Relaxed point defects in Ta2Mg4O9 (P-3c1)

Each is one defect in a periodic cell, named by the atoms that it adds and removes. Nearby atoms may have rearranged, and its site needn't be the most stable one. Unless it was free, the lattice is the bulk crystal's, which may come from another functional.

One interstitial Cu atom (CuMg32O72Ta16, charge +3, atomic moments summing to 1.9 μB), loosely relaxed in r2SCAN:
121
Lattice="10.3113 0 0 5.1556 8.9298 0 0 0 14.0304" pbc="T T T"
Mg 10.321 2.955 0.18
Mg 7.712 7.443 0.179
Mg 12.902 7.458 0.179
O 3.44 0.129 1.188
O 8.57 0.151 1.188
O 1.001 1.43 1.189
O 8.479 2.912 1.188
O 11.152 4.594 1.168
O 3.549 5.883 1.187
O 8.713 5.904 1.167
O 5.896 7.344 1.189
O 11.069 7.359 1.168
O 6.021 1.548 1.271
O 3.484 2.937 1.267
O 5.958 4.438 1.27
Ta 7.82 4.489 1.982
Ta 12.825 4.524 1.982
Ta 10.29 8.84 1.983
Ta 5.155 8.928 1.984
Cu 5.156 2.974 2.383
Mg 7.765 1.448 2.672
Mg 2.528 1.48 2.671
Mg 5.174 5.998 2.671
Mg 10.312 5.951 2.677
O 9.572 1.286 3.491
O 4.43 1.459 3.474
O 6.832 3.106 3.475
O 12.159 3.203 3.5
O 4.205 4.36 3.472
O 9.189 4.415 3.47
O 7.008 5.727 3.5
O 12.203 5.75 3.47
O 14.722 7.644 3.491
O 9.542 7.691 3.471
O 6.64 8.925 3.49
O 11.768 8.926 3.501
Mg 10.292 2.943 4.356
Mg 12.927 7.44 4.356
Mg 7.715 7.473 4.357
Mg 5.155 2.976 4.773
Ta 12.84 4.431 5.047
Ta 7.729 4.523 5.048
Ta 5.156 8.929 5.017
Ta 10.365 8.903 5.048
O 11.054 1.564 5.81
O 8.676 3.046 5.772
O 11.144 4.348 5.821
O 8.505 6.033 5.821
O 13.643 5.988 5.775
O 6.14 7.502 5.81
O 11.284 7.475 5.821
O 8.614 8.821 5.774
O 13.74 8.789 5.811
O 5.898 1.52 5.905
O 3.523 3.061 5.904
O 6.045 4.347 5.904
Mg 2.567 1.473 6.819
Mg 7.752 1.484 6.82
Mg 5.149 5.969 6.82
Mg 10.311 5.952 6.847
Mg 10.308 2.966 7.271
Mg 7.727 7.449 7.271
Mg 12.9 7.442 7.271
Mg 5.156 2.975 7.451
O 1.714 0.13 8.184
O 6.872 0.118 8.191
O 4.17 1.41 8.222
O 9.341 1.418 8.184
O 1.824 2.917 8.191
O 7.005 2.904 8.221
O 4.293 4.612 8.222
O 9.458 4.593 8.188
O 6.772 5.891 8.192
O 11.915 5.893 8.189
O 4.413 7.378 8.184
O 9.562 7.37 8.189
Ta 7.745 4.477 9.014
Ta 12.872 4.468 9.015
Ta 5.156 8.928 9.008
Ta 10.317 8.912 9.016
Mg 2.577 1.478 9.69
Mg 7.742 1.491 9.69
Mg 5.148 5.958 9.69
Mg 10.311 5.952 9.703
O 8.822 0.004 10.516
O 0.748 1.288 10.515
O 5.908 1.278 10.506
O 3.309 3.173 10.507
O 8.489 3.178 10.515
O 6.251 4.476 10.507
O 11.396 4.466 10.53
O 8.482 5.756 10.529
O 13.624 5.761 10.514
O 5.898 7.635 10.516
O 11.057 7.634 10.53
O 8.82 8.918 10.515
Mg 5.156 2.976 11.22
Mg 10.313 2.97 11.336
Mg 7.728 7.443 11.336
Mg 12.895 7.445 11.336
Ta 7.747 4.462 12.007
Ta 12.885 4.477 12.007
Ta 5.157 8.929 12.003
Ta 10.303 8.919 12.006
O 4.368 1.55 12.797
O 9.594 1.56 12.84
O 6.786 3.005 12.798
O 9.454 4.323 12.846
O 4.316 4.371 12.797
O 12.15 6.024 12.845
O 9.331 7.509 12.845
O 14.476 7.527 12.84
O 6.867 8.771 12.841
O 11.959 3.056 12.888
O 6.979 5.975 12.888
O 11.997 8.827 12.888
Mg 2.562 1.447 13.749
Mg 7.781 1.493 13.746
Mg 5.127 5.99 13.746
Mg 10.311 5.952 13.722
Mg 5.157 2.976 13.929

One interstitial Cu atom (CuMg32O72Ta16, charge -1, atomic moments summing to 1.6 μB), loosely relaxed in r2SCAN:
121
Lattice="10.3113 0 0 5.1556 8.9298 0 0 0 14.0304" pbc="T T T"
Mg 10.33 2.991 0.239
Mg 7.751 7.468 0.24
Mg 12.879 7.423 0.269
O 3.331 2.917 1.15
O 6.034 4.582 1.143
O 3.424 0.145 1.215
O 8.602 0.13 1.175
O 0.958 1.416 1.171
O 6.143 1.436 1.16
O 8.486 2.915 1.186
O 11.145 4.593 1.209
O 3.582 5.896 1.221
O 8.694 5.886 1.166
O 5.918 7.375 1.184
O 11.058 7.36 1.201
Ta 7.755 4.478 1.996
Ta 5.158 8.924 1.999
Ta 12.866 4.487 2.108
Ta 10.31 8.896 2.113
Cu 5.137 2.913 2.279
Mg 2.549 1.462 2.645
Mg 10.307 5.942 2.646
Mg 7.766 1.488 2.655
Mg 5.156 5.981 2.667
O 6.734 0.036 3.513
O 9.581 1.293 3.504
O 1.802 3.09 3.501
O 6.979 3.153 3.542
O 4.208 4.449 3.547
O 9.214 4.443 3.498
O 6.983 5.737 3.504
O 12.097 5.852 3.505
O 9.499 7.545 3.503
O 14.72 7.647 3.509
O 6.639 8.908 3.503
O 4.347 1.404 3.557
Mg 10.316 2.97 4.36
Mg 7.716 7.432 4.365
Mg 12.894 7.458 4.377
Mg 5.152 2.978 4.656
Ta 12.879 4.479 4.916
Ta 10.3 8.915 4.922
Ta 7.744 4.46 5.026
Ta 5.16 8.928 5.018
O 11.057 1.544 5.837
O 8.698 3.028 5.835
O 11.144 4.325 5.794
O 8.482 6.011 5.83
O 13.647 6.035 5.81
O 6.117 7.492 5.829
O 11.296 7.504 5.812
O 8.567 8.79 5.812
O 13.762 8.813 5.841
O 5.885 1.543 5.88
O 3.546 3.077 5.89
O 6.051 4.34 5.898
Mg 10.336 5.956 6.742
Mg 2.597 1.493 6.755
Mg 7.709 1.477 6.782
Mg 5.132 5.951 6.782
Mg 10.321 2.985 7.218
Mg 12.882 7.428 7.208
Mg 7.743 7.457 7.221
Mg 5.14 2.961 7.322
O 1.713 0.128 8.199
O 6.886 0.114 8.205
O 4.171 1.416 8.228
O 9.339 1.43 8.201
O 1.821 2.906 8.201
O 6.982 2.906 8.225
O 4.307 4.6 8.229
O 9.456 4.595 8.19
O 6.769 5.905 8.199
O 11.911 5.888 8.194
O 4.402 7.378 8.204
O 9.567 7.362 8.192
Ta 10.307 0.004 9.007
Ta 7.738 4.476 8.995
Ta 12.88 4.462 8.996
Ta 10.318 8.913 8.996
Mg 2.577 1.475 9.675
Mg 7.741 1.491 9.679
Mg 10.313 5.949 9.663
Mg 5.146 5.962 9.68
O 8.82 0.004 10.526
O 0.746 1.292 10.521
O 5.91 1.276 10.503
O 3.312 3.17 10.503
O 8.489 3.184 10.514
O 6.249 4.479 10.504
O 11.396 4.468 10.521
O 8.482 5.759 10.519
O 13.621 5.761 10.515
O 5.898 7.639 10.524
O 11.057 7.628 10.521
O 8.824 8.911 10.513
Mg 5.158 2.973 11.244
Mg 10.313 2.974 11.361
Mg 7.728 7.445 11.363
Mg 12.893 7.444 11.369
Ta 10.312 0.004 12.032
Ta 7.747 4.478 12.024
Ta 12.881 4.468 12.025
Ta 10.313 8.91 12.024
O 4.381 1.554 12.774
O 9.565 1.56 12.842
O 6.777 3.017 12.782
O 11.922 3.039 12.836
O 9.456 4.342 12.844
O 4.32 4.359 12.781
O 6.982 6.016 12.842
O 12.149 6.018 12.848
O 9.34 7.498 12.845
O 14.494 7.514 12.847
O 6.877 8.801 12.842
O 12.028 8.794 12.84
Mg 2.588 1.484 13.825
Mg 7.733 1.48 13.809
Mg 5.139 5.966 13.817
Mg 10.332 5.956 13.83
Mg 5.147 2.964 13.987

One interstitial Cu atom (CuMg32O72Ta16, charge +2, atomic moments summing to 1 μB), loosely relaxed in r2SCAN:
121
Lattice="10.3113 0 0 5.1556 8.9298 0 0 0 14.0304" pbc="T T T"
Mg 10.309 2.965 0.193
Mg 7.717 7.449 0.194
Mg 12.9 7.46 0.197
O 3.44 0.132 1.197
O 8.561 0.157 1.196
O 0.982 1.432 1.191
O 3.399 2.926 1.198
O 8.472 2.918 1.189
O 6.018 4.553 1.179
O 11.151 4.601 1.163
O 3.547 5.881 1.181
O 8.722 5.91 1.171
O 5.891 7.374 1.182
O 11.071 7.38 1.182
O 6.009 1.564 1.287
Ta 10.301 0.007 1.991
Ta 7.789 4.5 1.982
Ta 12.837 4.498 1.964
Ta 10.283 8.861 2.022
Cu 5.139 2.982 2.365
Mg 2.539 1.47 2.684
Mg 7.754 1.473 2.695
Mg 10.319 5.942 2.68
Mg 5.176 5.991 2.657
O 4.2 4.344 3.443
O 4.399 1.344 3.547
O 9.571 1.287 3.501
O 6.909 3.141 3.52
O 1.85 3.193 3.494
O 9.214 4.435 3.481
O 7.003 5.738 3.497
O 12.21 5.739 3.472
O 9.554 7.647 3.484
O 14.718 7.64 3.492
O 6.637 8.915 3.495
O 11.78 8.927 3.51
Mg 10.3 2.951 4.35
Mg 7.72 7.45 4.356
Mg 12.913 7.438 4.352
Mg 5.171 2.948 4.732
Ta 12.86 4.431 5.029
Ta 7.735 4.481 5.029
Ta 5.158 8.922 5.017
Ta 10.332 8.908 5.047
O 11.062 1.554 5.813
O 8.702 3.041 5.803
O 11.169 4.338 5.82
O 8.495 6.017 5.816
O 13.655 5.985 5.776
O 6.134 7.495 5.815
O 11.287 7.468 5.81
O 8.602 8.792 5.815
O 13.745 8.787 5.816
O 5.899 1.51 5.913
O 3.535 3.051 5.887
O 6.046 4.329 5.9
Mg 2.57 1.469 6.813
Mg 7.753 1.479 6.815
Mg 10.309 5.949 6.817
Mg 5.155 5.956 6.807
Mg 12.896 7.437 7.25
Mg 10.31 2.961 7.257
Mg 7.73 7.438 7.256
Mg 5.161 2.974 7.422
O 1.715 0.123 8.191
O 6.875 0.112 8.197
O 4.172 1.414 8.223
O 9.343 1.416 8.19
O 1.824 2.912 8.191
O 7.005 2.899 8.224
O 4.295 4.606 8.218
O 9.462 4.591 8.186
O 6.771 5.889 8.194
O 11.915 5.89 8.182
O 4.409 7.373 8.185
O 9.565 7.367 8.192
Ta 7.748 4.474 9.01
Ta 12.874 4.466 9.008
Ta 5.155 8.922 9.01
Ta 10.316 8.913 9.016
Mg 2.575 1.478 9.689
Mg 7.742 1.492 9.69
Mg 5.148 5.955 9.686
Mg 10.313 5.956 9.691
O 8.82 0.004 10.52
O 0.745 1.29 10.518
O 5.907 1.282 10.509
O 3.308 3.174 10.505
O 8.491 3.18 10.515
O 6.249 4.475 10.505
O 11.393 4.469 10.52
O 8.483 5.759 10.519
O 13.62 5.764 10.509
O 5.896 7.635 10.519
O 11.058 7.635 10.531
O 8.82 8.919 10.517
Mg 5.154 2.98 11.235
Mg 10.312 2.974 11.342
Mg 7.728 7.445 11.344
Mg 12.896 7.446 11.345
Ta 10.312 0.005 12.011
Ta 7.741 4.47 12.006
Ta 12.879 4.478 12.004
Ta 10.305 8.928 12.012
O 4.372 1.559 12.799
O 9.58 1.561 12.845
O 6.778 3.014 12.795
O 9.45 4.333 12.844
O 4.312 4.377 12.785
O 12.144 6.028 12.842
O 9.334 7.515 12.848
O 14.481 7.524 12.844
O 6.87 8.791 12.844
O 11.936 3.058 12.865
O 6.989 6.005 12.854
O 12.001 8.83 12.888
Mg 10.308 5.96 13.747
Mg 2.561 1.471 13.775
Mg 7.763 1.505 13.777
Mg 5.15 5.982 13.764
Mg 5.149 2.998 13.953

One interstitial Cu atom (CuMg72O162Ta36, charge +1), relaxed in r2SCAN:
271
Lattice="-15.4669 0 0 -7.7335 -13.3947 0 -7.7335 4.4649 14.0304" pbc="T T T"
Mg -12.883 -10.418 0.227
Mg -7.739 -10.427 0.22
Mg -10.312 -5.954 0.228
Mg -15.472 -5.945 0.219
Mg -5.161 -5.948 0.227
Mg -12.892 -1.494 0.228
Mg -7.724 -1.49 0.219
Mg -2.579 -1.49 0.229
O -22.225 -11.973 1.195
O -17.082 -11.977 1.157
O -11.918 -11.971 1.188
O -19.873 -10.469 1.156
O -14.729 -10.479 1.197
O -9.564 -10.485 1.186
O -17.185 -8.822 1.168
O -12.034 -8.8 1.191
O -6.883 -8.8 1.18
O -19.652 -7.515 1.198
O -14.495 -7.503 1.179
O -9.341 -7.508 1.187
O -17.301 -6.026 1.194
O -12.145 -6.019 1.187
O -6.987 -6.022 1.191
O -14.61 -4.338 1.186
O -9.452 -4.335 1.188
O -4.298 -4.337 1.188
O -17.074 -3.044 1.187
O -11.916 -3.04 1.192
O -6.763 -3.04 1.186
O -14.72 -1.556 1.188
O -9.562 -1.561 1.18
O -4.409 -1.555 1.187
O -12.022 0.135 1.2
O -6.877 0.133 1.193
O -1.721 0.128 1.186
Ta -20.658 -8.914 2.006
Ta -15.442 -8.91 2.004
Ta -10.312 -8.933 2
Ta -18.047 -4.461 2.003
Ta -12.892 -4.466 2
Ta -7.733 -4.464 2.001
Ta -15.475 -0.008 2.002
Ta -10.307 -0.04 2.006
Ta -5.149 -0.003 2.002
Cu -18.077 -10.483 2.29
Mg -20.653 -11.929 2.684
Mg -15.439 -11.915 2.683
Mg -10.31 -11.907 2.673
Mg -18.051 -7.419 2.684
Mg -12.874 -7.437 2.675
Mg -7.749 -7.431 2.676
Mg -15.469 -2.98 2.674
Mg -10.315 -2.997 2.676
Mg -5.157 -2.976 2.674
O -23.942 -12.105 3.508
O -13.627 -12.1 3.512
O -21.352 -10.22 3.51
O -16.245 -10.245 3.547
O -11.055 -10.221 3.508
O -13.986 -8.94 3.504
O -8.816 -8.932 3.507
O -16.218 -7.654 3.51
O -21.359 -7.643 3.504
O -11.053 -7.64 3.509
O -18.798 -5.754 3.513
O -13.639 -5.762 3.506
O -8.482 -5.751 3.509
O -16.557 -4.47 3.509
O -11.402 -4.471 3.509
O -6.245 -4.464 3.508
O -18.79 -3.176 3.509
O -13.636 -3.178 3.508
O -8.482 -3.168 3.507
O -16.215 -1.292 3.508
O -11.058 -1.282 3.505
O -5.905 -1.288 3.508
O -13.978 -0.013 3.513
O -8.834 0.018 3.511
O -3.666 -0.002 3.509
O -18.808 -12.068 3.556
O -19.096 -8.943 3.55
Mg -23.203 -10.422 4.346
Mg -15.469 -5.951 4.345
Mg -10.312 -5.954 4.347
Mg -18.046 -1.49 4.347
Mg -7.731 -1.488 4.345
Mg -12.881 -10.423 4.352
Mg -20.625 -5.945 4.352
Mg -12.896 -1.497 4.352
Mg -18.041 -10.409 4.658
Ta -20.629 -8.929 5.034
Ta -15.46 -8.925 5.033
Ta -10.309 -8.932 5.016
Ta -18.045 -4.466 5.02
Ta -12.892 -4.469 5.016
Ta -7.734 -4.462 5.016
Ta -15.468 -0.001 5.019
Ta -10.311 -0.006 5.036
Ta -5.156 -0.001 5.019
O -24.805 -10.356 5.828
O -14.497 -10.352 5.835
O -22.346 -9.057 5.828
O -12.03 -9.06 5.827
O -19.878 -7.379 5.836
O -14.713 -7.375 5.828
O -9.563 -7.378 5.828
O -22.229 -5.889 5.827
O -17.074 -5.895 5.83
O -11.919 -5.891 5.829
O -19.763 -4.596 5.833
O -14.611 -4.596 5.828
O -9.453 -4.594 5.828
O -17.299 -2.913 5.831
O -12.142 -2.913 5.826
O -6.986 -2.909 5.828
O -19.652 -1.424 5.831
O -14.496 -1.424 5.832
O -9.342 -1.429 5.829
O -17.186 -0.131 5.831
O -12.029 -0.131 5.837
O -6.88 -0.126 5.83
O -14.714 1.554 5.829
O -4.41 1.552 5.832
O -19.66 -10.333 5.9
O -17.161 -9.059 5.9
O -9.577 1.536 5.899
Mg -23.204 -7.439 6.79
Mg -18.047 -7.433 6.817
Mg -12.884 -7.441 6.791
Mg -20.621 -2.975 6.79
Mg -15.47 -2.977 6.79
Mg -10.314 -2.983 6.79
Mg -18.044 1.485 6.79
Mg -12.896 1.481 6.816
Mg -7.725 1.486 6.817
Mg -23.203 -10.424 7.244
Mg -12.885 -10.42 7.247
Mg -10.312 -5.954 7.232
Mg -20.624 -5.949 7.246
Mg -15.47 -5.95 7.245
Mg -18.045 -1.489 7.244
Mg -12.894 -1.493 7.247
Mg -7.728 -1.488 7.244
Mg -18.045 -10.418 7.381
O -26.522 -10.489 8.195
O -21.376 -10.483 8.212
O -16.204 -10.489 8.234
O -24.056 -8.804 8.192
O -18.905 -8.789 8.233
O -13.747 -8.8 8.2
O -21.596 -7.506 8.199
O -16.435 -7.502 8.214
O -11.281 -7.506 8.195
O -23.95 -6.017 8.194
O -18.795 -6.017 8.206
O -13.641 -6.021 8.193
O -21.479 -4.33 8.194
O -16.329 -4.335 8.201
O -11.172 -4.338 8.194
O -19.016 -3.041 8.202
O -13.868 -3.042 8.194
O -8.705 -3.037 8.191
O -21.368 -1.551 8.201
O -16.215 -1.554 8.201
O -11.059 -1.556 8.199
O -18.904 0.128 8.201
O -13.749 0.126 8.205
O -8.592 0.124 8.212
O -16.438 1.421 8.201
O -11.293 1.417 8.233
O -6.125 1.425 8.206
Ta -25.776 -8.933 9.001
Ta -20.636 -8.927 9.028
Ta -15.458 -8.92 9.029
Ta -23.2 -4.463 8.999
Ta -18.046 -4.463 9.018
Ta -12.892 -4.466 9
Ta -20.62 -0.001 9.018
Ta -15.469 -0.002 9.018
Ta -10.308 -0.014 9.028
Mg -23.195 -7.439 9.68
Mg -18.048 -7.44 9.702
Mg -12.889 -7.448 9.68
Mg -20.619 -2.976 9.684
Mg -15.47 -2.975 9.685
Mg -10.317 -2.974 9.679
Mg -18.045 1.485 9.685
Mg -12.89 1.485 9.701
Mg -7.731 1.49 9.702
O -27.266 -8.94 10.51
O -22.115 -8.925 10.528
O -16.956 -8.929 10.534
O -25.025 -7.648 10.5
O -19.881 -7.637 10.533
O -14.716 -7.641 10.529
O -17.301 -5.756 10.528
O -12.155 -5.758 10.5
O -22.446 -5.748 10.508
O -24.686 -4.454 10.498
O -19.536 -4.462 10.527
O -14.384 -4.467 10.521
O -22.455 -3.169 10.52
O -17.299 -3.174 10.525
O -12.155 -3.171 10.508
O -19.878 -1.292 10.525
O -14.724 -1.293 10.527
O -9.57 -1.296 10.528
O -22.113 0 10.527
O -16.959 0 10.525
O -11.803 -0.005 10.534
O -19.875 1.29 10.527
O -14.722 1.29 10.527
O -9.566 1.289 10.533
O -17.296 3.171 10.521
O -12.145 3.174 10.533
O -6.984 3.176 10.535
Mg -25.778 -5.953 11.232
Mg -20.619 -5.952 11.36
Mg -15.472 -5.958 11.359
Mg -23.203 -1.482 11.359
Mg -18.045 -1.489 11.361
Mg -12.892 -1.487 11.361
Mg -20.622 2.974 11.362
Mg -15.461 2.974 11.359
Mg -10.311 2.976 11.367
Ta -25.775 -8.946 12.012
Ta -20.615 -8.929 12.037
Ta -15.469 -8.938 12.038
Ta -23.185 -4.452 12.01
Ta -18.043 -4.465 12.032
Ta -12.907 -4.459 12.011
Ta -20.624 -0.002 12.032
Ta -15.469 0.001 12.032
Ta -10.317 0.005 12.038
O -24.064 -9.056 12.847
O -26.551 -7.378 12.788
O -16.21 -7.378 12.85
O -24.152 -5.912 12.784
O -19.016 -5.887 12.849
O -13.854 -5.886 12.847
O -26.625 -4.564 12.784
O -21.484 -4.593 12.849
O -16.323 -4.596 12.847
O -23.95 -2.92 12.848
O -18.789 -2.912 12.849
O -21.597 -1.426 12.846
O -16.441 -1.421 12.849
O -24.063 -0.134 12.849
O -18.906 -0.133 12.849
O -16.215 1.556 12.847
O -13.861 3.044 12.849
O -29.215 -9.066 12.853
O -18.901 -9.06 12.852
O -21.364 -7.374 12.852
O -13.637 -2.915 12.85
O -11.29 -1.42 12.852
O -13.752 -0.131 12.85
O -21.368 1.551 12.85
O -11.061 1.555 12.853
O -19.013 3.044 12.852
O -8.706 3.037 12.853
Mg -28.366 -7.453 13.794
Mg -23.183 -7.446 13.792
Mg -18.045 -7.441 13.806
Mg -25.785 -2.959 13.795
Mg -20.614 -2.973 13.8
Mg -15.476 -2.971 13.8
Mg -23.2 1.486 13.807
Mg -18.046 1.477 13.799
Mg -12.891 1.487 13.807
Mg -25.772 -5.943 13.963
